Relaxed structures from a DFT study of Al substituting for Cu at the metastable form of the coincidence interface of Al-terminated θ-CuAl2(001) with Ta-terminated WC-type TaN(0001)

They can include metastable forms and reference structures, such as a clean host or a free molecule. Learned potentials proposed many of the starting structures, and made any amorphous part.

A slab (Al63Cu30N45Ta60), relaxed in r2SCAN with the first 48 atoms held:
198
Lattice="6.0007 6.0007 0 -12.0015 6.0007 0 0 0 35.87" pbc="T T F"
N 1.967 2.003 13.746
N -9.244 5.205 13.701
N -1.64 5.608 13.749
N 5.959 5.995 13.748
N -4.458 6.418 13.737
N -7.236 7.208 13.728
N -5.248 9.198 13.729
N -0.849 2.811 13.8
N -3.647 3.6 13.75
N 3.955 4.006 13.758
N -6.449 4.395 13.77
N 1.171 4.793 13.791
N 3.167 6.791 13.792
N 0.359 7.603 13.777
N -2.434 8.411 13.771
Ta -2.058 4.021 15.233
Ta -4.83 4.807 15.187
Ta -7.667 5.622 15.172
Ta -0.032 5.969 15.22
Ta -10.415 6.375 15.155
Ta -2.847 6.792 15.186
Ta 1.994 7.993 15.224
Ta -8.406 8.381 15.191
Ta -3.663 9.628 15.174
Ta -6.42 10.367 15.196
Ta -1.217 1.165 15.271
Ta 0.796 3.179 15.269
Ta 2.786 5.175 15.32
Ta -5.641 7.603 15.251
Ta -0.816 8.777 15.311
Cu -6.507 4.689 17.241
Cu -2.725 8.471 17.238
Cu -9.609 7.434 17.337
Cu -5.468 11.582 17.341
Cu -2.266 2.542 17.418
Cu -0.575 4.23 17.422
Al -4.4 3.554 17.631
Al -8.997 4.958 17.6
Al -4.42 6.395 17.588
Al -1.588 6.365 17.612
Al 1.157 6.792 17.597
Al -7.696 9.639 17.56
Al -7.13 7.01 17.697
Al -5.054 9.099 17.7
Al 0.059 1.906 17.804
Al 1.781 4.058 17.799
Al 3.898 6.176 17.794
Al -0.806 8.773 18.719
Ta -1.244 1.205 6.514
Ta 0.756 3.206 6.514
Ta -2.041 4.003 6.514
Ta -4.841 4.802 6.507
Ta 2.757 5.206 6.514
Ta -7.642 5.603 6.5
Ta -0.041 6.003 6.515
Ta -10.445 6.406 6.503
Ta -2.84 6.802 6.507
Ta -5.642 7.604 6.5
Ta 1.959 8.003 6.515
Ta -8.445 8.406 6.504
Ta -0.84 8.802 6.508
Ta -3.642 9.604 6.5
Ta -6.445 10.406 6.504
N 1.955 2.007 7.98
N -0.843 2.805 7.99
N -3.642 3.603 7.987
N 3.955 4.007 7.981
N -6.442 4.402 7.979
N 1.157 4.805 7.99
N -9.245 5.205 7.973
N -1.641 5.603 7.987
N 5.955 6.007 7.98
N -4.442 6.403 7.978
N 3.157 6.805 7.991
N -7.245 7.206 7.973
N 0.359 7.604 7.989
N -2.441 8.404 7.979
N -5.245 9.206 7.974
Ta -1.239 1.199 9.416
Ta 0.762 3.2 9.416
Ta -2.037 3.998 9.415
Ta -4.837 4.797 9.406
Ta 2.762 5.2 9.417
Ta -7.637 5.598 9.396
Ta -0.036 5.998 9.416
Ta -10.44 6.4 9.399
Ta -2.836 6.798 9.405
Ta -5.637 7.599 9.397
Ta 1.964 7.998 9.416
Ta -8.439 8.401 9.401
Ta -0.836 8.798 9.41
Ta -3.637 9.599 9.396
Ta -6.439 10.401 9.402
N -9.241 5.201 10.847
N 1.957 2.007 10.859
N -0.841 2.802 10.879
N -3.64 3.599 10.87
N 3.957 4.005 10.863
N -6.441 4.398 10.862
N 1.161 4.802 10.88
N -1.638 5.602 10.87
N 5.956 6.005 10.86
N -4.441 6.402 10.858
N 3.16 6.801 10.881
N -7.241 7.203 10.851
N 0.36 7.602 10.876
N -2.436 8.402 10.862
N -5.242 9.202 10.851
Ta -1.239 1.201 12.338
Ta 0.761 3.2 12.336
Ta -2.037 3.999 12.325
Ta -4.84 4.798 12.311
Ta 2.763 5.199 12.34
Ta -7.637 5.597 12.295
Ta -0.035 6 12.329
Ta -10.441 6.402 12.293
Ta -2.836 6.801 12.311
Ta -5.639 7.6 12.303
Ta 1.962 7.997 12.33
Ta -8.439 8.402 12.305
Ta -0.837 8.799 12.333
Ta -3.636 9.598 12.295
Ta -6.441 10.401 12.306
Cu -3.443 1.903 19.333
Cu 0.05 5.391 19.344
Cu -6.391 10.787 19.324
Cu -5.96 5.191 19.449
Cu -3.219 7.883 19.429
Cu -8.836 8.334 19.354
Al -1.917 3.866 19.825
Al -10.274 6.222 19.899
Al -1.159 1.052 20.375
Al 0.899 3.1 20.389
Al -8.315 4.271 20.602
Al -5.14 9.063 20.631
Al -5.159 3.076 20.736
Al -3.871 5.821 20.695
Al 1.926 6.032 20.723
Al -7.074 7.138 20.67
Al -1.119 7.113 20.731
Al 3.778 4.191 20.757
Cu -3.08 2.137 21.686
Cu -0.181 5.03 21.692
Cu -9.178 8.044 21.729
Cu -6.053 11.157 21.683
Cu -6.14 5.105 21.816
Cu -3.149 8.086 21.784
Al 0.832 1.14 22.945
Al -1.072 3.018 22.896
Al 1.901 4.107 22.944
Al 3.879 6.067 22.923
Al 0.799 7.147 22.939
Al -4.061 4.142 23.005
Al -8.191 6.039 22.996
Al -2.202 6.005 22.991
Al -5.181 7.12 22.957
Al -7.09 9.062 22.981
Al -1.12 9.064 22.959
Al -4.06 10.169 22.95
Cu -3.098 2.086 24.12
Cu -0.137 5.061 24.11
Cu -6.121 5.062 24.233
Cu -9.11 8.135 24.188
Cu -3.132 8.06 24.176
Cu -6.107 11.087 24.158
Al 1.973 5.957 25.076
Al -5.257 8.958 25.093
Al -5.165 2.985 25.215
Al -10.03 6.079 25.235
Al -1.076 7.108 25.219
Al -1.034 1.094 25.273
Al -2.114 4.095 25.304
Al -7.159 7.033 25.316
Al 0.865 3.033 25.351
Al -4.097 5.996 25.382
Al -2.146 10.064 25.385
Al 3.998 4.147 25.54
Cu -3.227 1.904 26.625
Cu -3.312 8.05 26.606
Cu -6.112 4.901 26.743
Cu -0.033 5.044 26.666
Cu -9.052 8.117 26.768
Al -4.203 10.292 27.217
Al -1.145 2.739 27.527
Al -3.848 4.05 27.494
Al -2.119 6.064 27.535
Al 0.252 7.716 27.491
Al -6.345 8.457 27.475
Al -8.165 5.998 27.648
Cu 4.516 6.13 27.564
Al 2.105 5.841 27.737
Al -11.091 6.799 27.657
Al 1.24 3.401 28.14
Al -4.731 6.429 28.138
Al -1.74 9.359 28.134
Al 3.732 3.927 28.469
Al -5.924 10.667 29.182
Al -4.066 8.656 29.329

A slab (Al62Cu31N45Ta60), relaxed in r2SCAN with the first 48 atoms held:
198
Lattice="6.0007 6.0007 0 -12.0015 6.0007 0 0 0 35.87" pbc="T T F"
N 1.967 2.003 13.746
N -9.244 5.205 13.701
N -1.64 5.608 13.749
N 5.959 5.995 13.748
N -4.458 6.418 13.737
N -7.236 7.208 13.728
N -5.248 9.198 13.729
N -0.849 2.811 13.8
N -3.647 3.6 13.75
N 3.955 4.006 13.758
N -6.449 4.395 13.77
N 1.171 4.793 13.791
N 3.167 6.791 13.792
N 0.359 7.603 13.777
N -2.434 8.411 13.771
Ta -2.058 4.021 15.233
Ta -4.83 4.807 15.187
Ta -7.667 5.622 15.172
Ta -0.032 5.969 15.22
Ta -10.415 6.375 15.155
Ta -2.847 6.792 15.186
Ta 1.994 7.993 15.224
Ta -8.406 8.381 15.191
Ta -3.663 9.628 15.174
Ta -6.42 10.367 15.196
Ta -1.217 1.165 15.271
Ta 0.796 3.179 15.269
Ta 2.786 5.175 15.32
Ta -5.641 7.603 15.251
Ta -0.816 8.777 15.311
Cu -6.507 4.689 17.241
Cu -2.725 8.471 17.238
Cu -9.609 7.434 17.337
Cu -5.468 11.582 17.341
Cu -2.266 2.542 17.418
Cu -0.575 4.23 17.422
Al -4.4 3.554 17.631
Al -8.997 4.958 17.6
Al -4.42 6.395 17.588
Al -1.588 6.365 17.612
Al 1.157 6.792 17.597
Al -7.696 9.639 17.56
Al -7.13 7.01 17.697
Al -5.054 9.099 17.7
Al 0.059 1.906 17.804
Al 1.781 4.058 17.799
Al 3.898 6.176 17.794
Al -0.806 8.773 18.719
Ta -1.244 1.205 6.514
Ta 0.756 3.206 6.514
Ta -2.041 4.003 6.514
Ta -4.84 4.802 6.507
Ta 2.757 5.206 6.514
Ta -7.642 5.603 6.5
Ta -0.041 6.003 6.515
Ta -10.445 6.406 6.503
Ta -2.84 6.802 6.507
Ta -5.642 7.604 6.5
Ta 1.959 8.003 6.515
Ta -8.445 8.406 6.504
Ta -0.84 8.802 6.508
Ta -3.642 9.604 6.5
Ta -6.445 10.406 6.504
N 1.955 2.007 7.98
N -0.843 2.804 7.99
N -3.642 3.602 7.987
N 3.955 4.007 7.981
N -6.442 4.402 7.979
N 1.157 4.805 7.99
N -9.245 5.205 7.973
N -1.641 5.603 7.987
N 5.955 6.007 7.98
N -4.442 6.403 7.978
N 3.157 6.805 7.99
N -7.245 7.206 7.973
N 0.358 7.604 7.988
N -2.441 8.404 7.979
N -5.245 9.206 7.974
Ta -1.239 1.199 9.416
Ta 0.762 3.2 9.416
Ta -2.037 3.998 9.415
Ta -4.837 4.797 9.405
Ta 2.762 5.2 9.417
Ta -7.637 5.598 9.396
Ta -0.036 5.998 9.416
Ta -10.44 6.4 9.399
Ta -2.836 6.798 9.405
Ta -5.637 7.599 9.397
Ta 1.964 7.998 9.416
Ta -8.439 8.401 9.401
Ta -0.835 8.798 9.41
Ta -3.637 9.599 9.396
Ta -6.439 10.401 9.402
N -9.241 5.201 10.846
N 1.957 2.006 10.859
N -0.841 2.802 10.879
N -3.64 3.599 10.87
N 3.957 4.005 10.863
N -6.441 4.398 10.861
N 1.161 4.802 10.88
N -1.638 5.601 10.87
N 5.956 6.005 10.86
N -4.441 6.402 10.858
N 3.16 6.801 10.881
N -7.241 7.203 10.851
N 0.36 7.602 10.875
N -2.436 8.402 10.861
N -5.242 9.202 10.851
Ta -1.239 1.201 12.338
Ta 0.761 3.2 12.336
Ta -2.037 3.999 12.325
Ta -4.84 4.798 12.311
Ta 2.763 5.199 12.34
Ta -7.637 5.597 12.295
Ta -0.035 6 12.329
Ta -10.441 6.402 12.293
Ta -2.836 6.801 12.311
Ta -5.639 7.6 12.303
Ta 1.962 7.997 12.33
Ta -8.439 8.402 12.305
Ta -0.837 8.799 12.333
Ta -3.636 9.598 12.295
Ta -6.441 10.401 12.306
Cu -3.439 1.897 19.332
Cu -8.835 8.336 19.35
Cu -6.388 10.781 19.322
Cu -5.944 5.187 19.444
Cu 0.045 5.396 19.35
Cu -3.209 7.882 19.435
Al -1.915 3.86 19.825
Al -10.268 6.219 19.902
Al -1.153 1.052 20.375
Al 0.899 3.1 20.39
Al -8.309 4.263 20.599
Al -5.145 9.049 20.63
Al -5.15 3.078 20.732
Al -3.868 5.828 20.706
Al 1.931 6.029 20.724
Al -7.074 7.127 20.662
Al -1.11 7.126 20.749
Al 3.785 4.185 20.763
Cu -3.076 2.137 21.686
Cu -0.17 5.03 21.702
Cu -9.175 8.04 21.72
Cu -6.049 11.149 21.673
Cu -6.137 5.102 21.809
Cu -3.151 8.09 21.799
Al 0.836 1.135 22.925
Al -1.067 3.014 22.9
Al 3.881 6.067 22.919
Al 0.806 7.141 22.948
Al -4.051 4.148 22.994
Al 1.915 4.113 22.954
Al -8.188 6.035 22.992
Al -2.203 6.019 23.001
Al -5.183 7.116 22.974
Al -7.078 9.048 22.98
Al -1.129 9.068 22.967
Al -4.062 10.164 22.953
Cu -3.104 2.083 24.118
Cu -0.13 5.069 24.11
Cu -6.099 11.092 24.136
Cu -6.117 5.058 24.226
Cu -9.113 8.132 24.177
Cu -3.14 8.074 24.21
Al 1.984 5.946 25.143
Al -5.256 8.999 25.146
Al -5.163 2.974 25.179
Al -10.024 6.089 25.219
Al -1.082 7.106 25.226
Al -1.073 1.082 25.254
Al 0.837 3.002 25.322
Al -2.142 4.13 25.273
Al -7.143 7.049 25.291
Al -8.137 4.076 25.407
Al -4.125 6.028 25.402
Al 4.031 4.092 25.506
Cu -3.294 1.916 26.627
Cu -0.075 5.025 26.631
Cu -6.073 4.789 26.747
Cu -3.378 8.108 26.652
Cu -9.095 8.092 26.778
Al -4.098 10.431 27.292
Al -1.225 2.784 27.518
Al -3.802 4.098 27.499
Al -2.133 6.131 27.544
Cu 4.326 6.207 27.526
Al 0.18 7.87 27.497
Al -6.464 8.45 27.509
Al 0.722 0.803 27.573
Al -7.964 6.056 27.705
Al 1.909 5.937 27.873
Al 1.193 3.397 28.076
Al -4.806 6.449 28.131
Al -1.823 9.397 28.242
Al 3.663 4.025 28.411
Cu -6.039 10.611 28.627
Al -4.31 8.753 29.325
